Relaxed crystal structures

Nd4InSe3 (I4/mmm), relaxed in r2SCAN:
{"group": "I4/mmm", "cell": {"a": 6.084, "c": 12.195}, "sites": [["Nd", "4c", 0, 0.5, 0], ["Nd", "4e", 0, 0, 0.2543], ["In", "2a", 0, 0, 0], ["Se", "2b", 0, 0, 0.5], ["Se", "4d", 0, 0.5, 0.25]]}

Pm4HgSe3 (I4/mmm), relaxed in r2SCAN:
{"group": "I4/mmm", "cell": {"a": 6.01, "c": 11.988}, "sites": [["Pm", "4c", 0, 0.5, 0], ["Pm", "4e", 0, 0, 0.254], ["Hg", "2a", 0, 0, 0], ["Se", "2b", 0, 0, 0.5], ["Se", "4d", 0, 0.5, 0.25]]}

Dy4GeSe3 (I4/mmm), relaxed in r2SCAN:
{"group": "I4/mmm", "cell": {"a": 5.761, "c": 11.602}, "sites": [["Dy", "4c", 0, 0.5, 0], ["Dy", "4e", 0, 0, 0.2418], ["Ge", "2a", 0, 0, 0], ["Se", "2b", 0, 0, 0.5], ["Se", "4d", 0, 0.5, 0.25]]}

PmSe (Fm-3m), relaxed in r2SCAN:
{"group": "Fm-3m", "cell": {"a": 5.922}, "sites": [["Pm", "4a", 0, 0, 0], ["Se", "4b", 0.5, 0.5, 0.5]]}

Pm2HgSe (P4/mmm), relaxed in r2SCAN:
{"group": "P4/mmm", "cell": {"a": 4.29, "c": 6.138}, "sites": [["Hg", "1a", 0, 0, 0], ["Pm", "1c", 0.5, 0.5, 0], ["Pm", "1b", 0, 0, 0.5], ["Se", "1d", 0.5, 0.5, 0.5]]}

Pm4HgSe3 (I4/mmm), relaxed in PBEsol:
{"group": "I4/mmm", "cell": {"a": 5.936, "c": 11.81}, "sites": [["Pm", "4c", 0, 0.5, 0], ["Pm", "4e", 0, 0, 0.2567], ["Hg", "2a", 0, 0, 0], ["Se", "2b", 0, 0, 0.5], ["Se", "4d", 0, 0.5, 0.25]]}
